Relaxed structures from a DFT study of interstitial H near the interface of amorphous Al2O3 on amorphous In3GaZn2O8

They can include metastable forms and reference structures, such as a clean host or a free molecule. Learned potentials proposed many of the starting structures, and made any amorphous part.

A periodic cell (Al104Ga20In60O316Zn40), relaxed in HSE06:
540
Lattice="11 11 0 -11 11 0 0 0 26.1985" pbc="T T T"
O -3.461 9.465 0.244
O 7.539 9.465 0.244
O 0.331 10.059 0.204
O 0.331 21.059 0.204
In -2.754 3.52 0.397
In -2.754 14.52 0.397
O -5.468 7.182 0.612
O 5.532 7.182 0.612
In 2.585 3.748 0.659
In 2.585 14.748 0.659
Zn -4.072 11.225 0.8
Zn 6.928 11.225 0.8
Zn -7.4 11.335 0.77
Zn 3.6 11.335 0.77
O -1.754 5.164 1.026
Ga -5.257 5.3 1.046
O -1.754 16.164 1.026
Ga -5.257 16.3 1.046
In 3.464 7.463 1.095
O 1.312 7.707 1.135
In -1.618 9.087 1.081
O -5.005 14.192 1.137
O 5.995 14.192 1.137
In 3.464 18.463 1.095
O 1.312 18.707 1.135
In -1.618 20.087 1.081
O 3.873 5.219 1.415
In 0.105 6.004 1.418
O 3.873 16.219 1.415
In 0.105 17.004 1.418
Zn 0.06 2.406 1.614
Zn 0.06 13.406 1.614
O -1.812 2.254 1.709
O -7.728 9.669 1.746
O 3.272 9.669 1.746
O -1.812 13.254 1.709
O -7.696 13.029 1.918
O 3.304 13.029 1.918
Zn -9.666 9.709 1.95
Zn 1.334 9.709 1.95
O 1.055 3.966 2.272
O 1.055 14.966 2.272
O -1.532 7.483 2.402
O -5.136 11.126 2.429
O 5.864 11.126 2.429
O -1.532 18.483 2.402
O -2.135 10.493 2.581
O 8.864 10.493 2.581
O -10.129 11.787 2.574
O 0.871 11.787 2.574
Zn -2.526 5.72 2.727
Zn -2.526 16.72 2.727
O -4.466 5.667 2.752
In -5.635 13.124 2.773
In 5.365 13.124 2.773
O -4.466 16.667 2.752
O -7.086 7.26 3.148
O 3.914 7.26 3.148
Zn 4.134 5.169 3.421
Zn 4.134 16.169 3.421
Zn -2.118 2.701 3.542
Ga -0.666 11.078 3.506
Ga 10.334 11.078 3.506
Ga -8.645 12.53 3.479
Ga 2.355 12.53 3.479
Zn -2.118 13.701 3.542
O 0.577 6.491 3.607
In -6.738 9.433 3.582
O 0.257 9.432 3.636
In 4.262 9.433 3.582
O 0.577 17.491 3.607
O 0.257 20.432 3.636
O -1.553 4.486 4.024
O -3.833 12.954 3.953
O 7.167 12.954 3.953
O -1.553 15.486 4.024
Ga -0.79 7.724 4.111
Ga -0.79 18.724 4.111
O -4.861 8.926 4.193
O 6.139 8.926 4.193
In -3.738 10.694 4.157
In 7.262 10.694 4.157
O -6.258 14.501 4.178
O 4.742 14.501 4.178
In 0.657 4.425 4.311
Zn 2.321 7.09 4.298
O -7.472 11.335 4.29
O 3.528 11.335 4.29
In 0.657 15.425 4.311
Zn 2.321 18.09 4.298
O -0.959 1.468 4.617
In -4.562 6.9 4.585
In 6.438 6.9 4.585
O -0.959 12.468 4.617
O 2.675 5.256 4.835
O 2.675 16.256 4.835
O 1.777 2.57 4.887
O 1.777 13.57 4.887
O -2.454 7.134 4.996
O -2.454 18.134 4.996
O -8.058 8.688 5.232
O 2.942 8.688 5.232
Zn 1.186 9.479 5.391
Zn 1.186 20.479 5.391
O -2.178 10.165 5.597
O 8.822 10.165 5.597
In -4.686 13.881 5.617
In 6.314 13.881 5.617
O -4.136 4.993 5.681
O -4.136 15.993 5.681
O -0.16 8.09 5.891
O -0.16 19.09 5.891
Zn -6.668 11.503 6.046
O -4.649 11.488 5.995
Zn 4.332 11.503 6.046
O 6.351 11.488 5.995
In -2.033 4.971 6.058
In -2.033 15.97 6.058
In 3.116 3.877 6.228
In 3.116 14.877 6.228
O 0.116 4.853 6.284
O -5.83 6.935 6.265
O 5.17 6.935 6.265
O 0.116 15.853 6.284
Zn 1.164 1.586 6.528
In -1.844 12.04 6.488
In 9.156 12.04 6.488
Zn 1.164 12.586 6.528
O -6.48 13.389 6.61
O 4.52 13.389 6.61
O -2.886 2.941 6.752
In -2.116 8.398 6.833
O -2.886 13.941 6.752
In -2.116 19.398 6.833
O -9.839 10.651 6.875
O 1.161 10.651 6.875
Zn 0.375 6.569 7.067
In -7.108 8.248 7.12
In 3.891 8.248 7.12
Zn 0.375 17.569 7.067
Zn -5.14 5.466 7.311
Zn -5.141 16.466 7.311
O -0.402 2.035 7.492
O -0.402 13.035 7.492
O -1.652 6.407 7.638
O -6.678 10.278 7.599
O 4.322 10.278 7.599
O -1.652 17.407 7.638
O 2.127 2.816 7.757
O 2.127 13.816 7.757
O 1.785 7.755 7.865
O 1.785 18.755 7.865
O -3.819 8.733 7.966
O 7.181 8.733 7.966
In -4.554 10.749 8.001
In 6.446 10.749 8.001
O 4.169 4.705 8.078
O 4.169 15.705 8.078
Ga 0.933 9.462 8.227
Ga 0.933 20.462 8.227
O -2.635 11.55 8.403
O 8.365 11.55 8.403
In -6.992 13.523 8.701
In 4.008 13.523 8.701
O -0.816 9.132 8.791
O -0.816 20.132 8.791
O -4.18 4.814 8.918
O -5.042 12.706 8.931
O 5.958 12.706 8.931
In -3.221 13.768 8.851
In 7.779 13.768 8.851
O -4.18 15.814 8.918
In 0.365 2.995 9.113
In 0.365 13.995 9.113
Zn -2.367 5.585 9.249
O -6.623 8.012 9.214
O 4.377 8.012 9.214
Zn -2.367 16.585 9.249
O -1.568 3.83 9.716
O -1.568 14.83 9.716
Zn 2.256 7.506 9.817
O -9.166 9.633 9.836
O 1.833 9.633 9.836
Zn 2.256 18.506 9.817
In -4.447 8.133 9.861
In 6.553 8.133 9.861
In -7.031 10.082 9.852
In 3.969 10.082 9.852
In 4.798 5.211 10.042
O -7.707 12.038 9.973
O 3.293 12.038 9.973
In 4.798 16.211 10.042
O -4.922 10.159 10.171
O 6.078 10.159 10.171
In -1.733 11.088 10.196
In 9.267 11.088 10.196
O -0.11 1.291 10.334
Ga -0.867 8.055 10.343
O -0.11 12.291 10.334
Ga -0.867 19.055 10.343
O 1.788 3.77 10.395
O -2.512 7.19 10.407
O 1.788 14.77 10.395
O -2.512 18.19 10.407
O 0.506 6.914 10.636
O 0.506 17.914 10.636
Zn -9.455 11.433 10.663
Zn 1.546 11.433 10.663
O -6.409 14.261 10.71
O 4.591 14.261 10.71
Zn -5.053 12.647 10.93
Zn 5.947 12.647 10.93
O -3.035 12.678 10.891
O 7.965 12.678 10.891
O 3.188 6.318 11.049
O 3.188 17.318 11.049
O -5.014 6.51 11.132
O 5.986 6.51 11.132
O -1.177 9.514 11.523
O -1.177 20.514 11.523
Ga -8.039 13.825 11.572
Ga 2.961 13.825 11.572
In -1.8 2.976 11.886
In 1.39 5.336 11.851
In -1.8 13.976 11.886
In 1.39 16.336 11.851
O -7.286 9.531 12.015
O 3.714 9.531 12.015
Zn -3.162 6.416 12.157
Zn -3.162 17.416 12.157
In -6.537 7.479 12.29
In 4.463 7.479 12.29
O -8.902 12.353 12.305
O 2.098 12.353 12.305
O -0.172 3.999 12.439
O -0.172 14.998 12.439
O -3.06 4.553 12.626
O -3.06 15.553 12.626
O -4.796 8.54 12.733
O 6.204 8.54 12.733
O -5.653 12.219 12.695
O 5.348 12.219 12.695
O 2.887 4.147 12.848
Zn -5.494 10.33 12.803
Zn 5.506 10.33 12.803
O 2.887 15.147 12.848
O -0.977 1.416 13.311
Ga -1.097 8.974 13.308
O -0.977 12.416 13.311
Ga -1.097 19.974 13.308
O -2.325 7.593 13.511
O -2.325 18.593 13.511
Ga 0.843 1.458 13.602
Ga 0.843 12.458 13.602
O 0.607 8.397 13.748
In -8.547 9.447 13.661
In 2.453 9.447 13.661
O 0.607 19.397 13.748
O 0.858 5.688 14.001
O 3.396 7.527 14.01
O 0.857 16.688 14.001
O 3.396 18.527 14.01
Al -0.054 4.226 14.164
Ga -5.1 13.035 14.216
Ga 5.9 13.035 14.216
Al -0.054 15.226 14.164
Al -3.491 4.214 14.3
O -5.329 14.879 14.258
O 5.671 14.879 14.258
Al -3.491 15.214 14.3
Zn 3.84 4.473 14.386
Zn 3.84 15.473 14.386
O -3.295 13.416 14.466
O 7.705 13.416 14.466
In -3.892 8.515 14.604
In 7.108 8.515 14.604
O -9.646 10.969 14.563
O 1.354 10.969 14.563
O 0.937 2.896 14.743
O -4.652 10.464 14.689
O 6.348 10.464 14.689
O 0.937 13.896 14.743
O -1.586 9.944 14.829
O 9.414 9.944 14.829
Al 0.73 7.098 14.953
Al 0.73 18.098 14.953
O -1.56 4.491 15.057
O -1.56 15.491 15.057
In -1.856 12.088 15.215
In 9.144 12.088 15.215
O -3.73 5.695 15.374
O -3.73 16.695 15.374
O -7.951 9.38 15.729
O 3.049 9.38 15.729
O 4.041 5.772 15.917
O -0.811 7.262 15.866
Al -7.376 7.632 15.857
Al 3.624 7.631 15.857
O -5.752 12.575 15.941
O 5.248 12.575 15.941
O 4.041 16.772 15.917
O -0.811 18.262 15.866
Al -2.039 5.97 15.963
O -5.39 7.681 15.955
O 5.61 7.681 15.955
Al -2.039 16.97 15.963
O 1.907 6.877 16.214
O 1.907 17.877 16.214
O 3.008 3.533 16.29
Al -1.246 8.971 16.308
Al -9.184 10.534 16.268
Al 1.816 10.534 16.268
Al -4.852 11.069 16.307
Al 6.148 11.069 16.307
O 3.008 14.533 16.29
Al -1.246 19.971 16.308
Al -5.243 5.859 16.407
Al 5.757 5.859 16.407
Al 1.219 2.652 16.505
Al 1.219 13.652 16.505
O -2.935 8.484 16.625
O 8.065 8.484 16.625
O -0.618 2.076 16.686
Al 2.371 5.197 16.707
O -0.618 13.076 16.686
Al 2.371 16.197 16.707
O -3.171 11.416 16.796
O 7.829 11.416 16.796
O 0.278 9.731 16.936
O -8.955 12.152 16.887
O 2.045 12.152 16.887
O 0.278 20.731 16.936
O 0.645 4.324 17.044
Al -6.462 13.875 16.963
Al 4.538 13.875 16.963
O 0.645 15.324 17.044
O -5.272 15.189 17.236
O 5.729 15.189 17.236
Al -1.227 3.595 17.391
O -5.512 9.853 17.401
O 5.488 9.853 17.401
Al -1.227 14.595 17.391
O -2.114 5.177 17.547
Al -4.475 8.282 17.496
Al 6.525 8.282 17.496
O -2.114 16.177 17.547
O -2.963 13.905 17.832
O 8.037 13.905 17.832
O -7.167 7.762 17.867
O 3.833 7.762 17.867
O -4.389 6.419 17.971
O -4.389 17.419 17.971
Al -3.741 4.474 18.119
Al -3.741 15.474 18.119
O -8.422 10.275 18.22
O 2.578 10.275 18.22
Al -6.929 9.415 18.341
Al 4.071 9.415 18.341
Al -3.091 12.25 18.347
Al 7.909 12.25 18.347
O 2.531 5.319 18.458
O -6.804 13.047 18.459
O 4.196 13.047 18.459
O 2.531 16.319 18.458
Al 0.821 9.641 18.674
Al -8.466 12.152 18.715
Al 2.534 12.151 18.715
Al 0.821 20.641 18.674
O 1.421 2.592 18.814
O 1.421 13.592 18.814
Al 2.687 6.98 18.955
Al 2.687 17.98 18.955
Al 1.086 4.391 19.084
Al 1.086 15.391 19.084
O -0.805 3.517 19.185
O 1.31 8.023 19.166
O -4.541 11.636 19.164
O 6.459 11.636 19.164
O -0.805 14.517 19.185
O 1.31 19.023 19.166
O -4.204 8.562 19.25
O 6.796 8.562 19.25
O -0.862 9.119 19.276
O -0.861 20.119 19.276
O -1.68 11.912 19.366
O 9.32 11.912 19.366
Al -0.122 1.875 19.542
O 0.024 5.78 19.451
Al -0.122 12.875 19.542
O 0.024 16.78 19.451
O -10.229 11.227 19.565
O 0.771 11.227 19.565
Al -3.808 6.833 19.698
Al -3.808 17.833 19.698
O -3.52 4.775 19.874
Al -1.583 5.069 19.948
Al -0.356 7.465 19.91
O -3.52 15.775 19.874
Al -1.583 16.069 19.948
Al -0.356 18.465 19.91
O -2.095 6.837 20.031
Al -5.937 12.578 19.971
Al 5.063 12.578 19.971
O -2.095 17.837 20.031
O -6.494 9.397 20.135
O 4.506 9.397 20.135
Al -4.645 10.027 20.283
Al 6.355 10.027 20.283
Al -1.534 10.383 20.261
Al 9.466 10.383 20.261
O -7.666 11.916 20.403
O 3.334 11.916 20.403
O 3.409 6.809 20.552
O 3.409 17.809 20.552
O 1.815 4.342 20.908
O -5.091 6.426 20.879
O 5.909 6.426 20.879
O 1.815 15.342 20.908
O -5.109 13.873 20.973
O 5.891 13.873 20.973
O -3.049 10.241 21.056
O 7.951 10.241 21.056
O 0.426 1.926 21.28
Al -6.199 7.805 21.292
Al 4.801 7.805 21.292
O 0.426 12.926 21.28
Al -4.886 15.672 21.328
Al 6.114 15.672 21.328
O -5.45 11.406 21.381
O 5.55 11.406 21.381
Al -7.228 10.519 21.475
Al 3.772 10.519 21.475
Al -10.067 11.212 21.467
Al 0.933 11.212 21.467
O -1.186 4.662 21.628
Al 2.918 5.527 21.649
O 0.127 7.457 21.624
O -8.941 9.851 21.552
O 2.059 9.851 21.552
O -1.186 15.662 21.628
Al 2.918 16.527 21.649
O 0.127 18.456 21.624
O -0.612 10.432 21.74
O 10.388 10.432 21.74
O -4.864 8.832 21.957
O 6.136 8.832 21.957
Al 1.348 3.125 22.092
Al 1.348 14.125 22.092
O 4.334 4.603 22.219
O 4.334 15.603 22.219
Al -4.513 12.715 22.303
Al 6.487 12.715 22.303
Al 1.673 8.178 22.39
Al 1.673 19.178 22.39
Al 0.081 5.78 22.518
Al 0.081 16.78 22.518
O -7.405 8.287 22.583
O 3.595 8.288 22.583
Al -3.474 9.609 22.643
Al 7.526 9.608 22.643
O -2.855 13.32 22.695
O 8.145 13.32 22.695
O -3.846 4.877 22.837
O 1.854 6.328 22.805
O -3.846 15.877 22.837
O 1.854 17.328 22.805
Al -2.199 4.132 22.984
O -8.267 13.438 23.017
O 2.733 13.438 23.017
Al -2.198 15.132 22.984
O 0.606 4.069 23.335
O -7.043 10.94 23.285
O 3.957 10.94 23.285
O 0.606 15.069 23.335
Al -0.587 10.009 23.429
O -10.008 11.433 23.434
O 0.993 11.433 23.434
Al -0.587 21.009 23.429
O -2.061 8.918 23.46
Al -6.882 14.418 23.52
Al 4.118 14.418 23.52
O -2.061 19.918 23.46
O -3.999 11.106 23.555
O 7.001 11.106 23.555
O -5.441 13.402 23.689
O 5.559 13.402 23.689
O -1.228 5.907 23.751
O -1.228 16.907 23.751
O 0.708 8.82 23.859
Al -8.376 11.875 23.878
Al 2.624 11.875 23.878
O 0.708 19.82 23.859
O -6.034 6.451 24.096
O 4.966 6.451 24.096
Al -4.488 5.776 24.241
Al -6.899 7.917 24.212
Al 4.101 7.917 24.212
Al -4.488 16.776 24.241
Al -5.614 10.815 24.333
Al 5.386 10.815 24.333
Al -2.474 12.526 24.256
Al 8.526 12.526 24.256
Al -1.798 7.399 24.406
Al -1.798 18.399 24.406
O -1.676 3.372 24.604
O -1.195 11.33 24.56
O 9.805 11.33 24.56
O -1.676 14.372 24.604
O -3.49 7.133 24.833
O -5.656 9.113 24.807
O 5.344 9.113 24.807
O -3.49 18.133 24.833
Al 0.06 3.827 24.969
Al 0.06 14.827 24.969
O 2.777 8.053 25.348
O -7.009 14.389 25.303
O 3.991 14.389 25.303
O 2.778 19.053 25.348
Al 0.511 0.591 25.351
Al 0.511 11.591 25.351
O -4.421 4.638 25.592
Al 0.976 8.409 25.62
O -8.671 11.608 25.551
O 2.329 11.608 25.551
O -3.559 12.795 25.644
O 7.441 12.795 25.644
Al -5.334 13.579 25.591
Al 5.666 13.579 25.591
O -4.421 15.638 25.592
Al 0.976 19.409 25.62
O -0.784 7.783 25.786
Al -4.499 8.222 25.814
Al 6.501 8.222 25.814
O -5.83 11.761 25.824
O 5.17 11.761 25.824
O -0.784 18.783 25.786
O 0.429 2.307 25.852
O 0.429 13.307 25.852
O 1.01 4.918 25.98
O 1.01 15.918 25.98
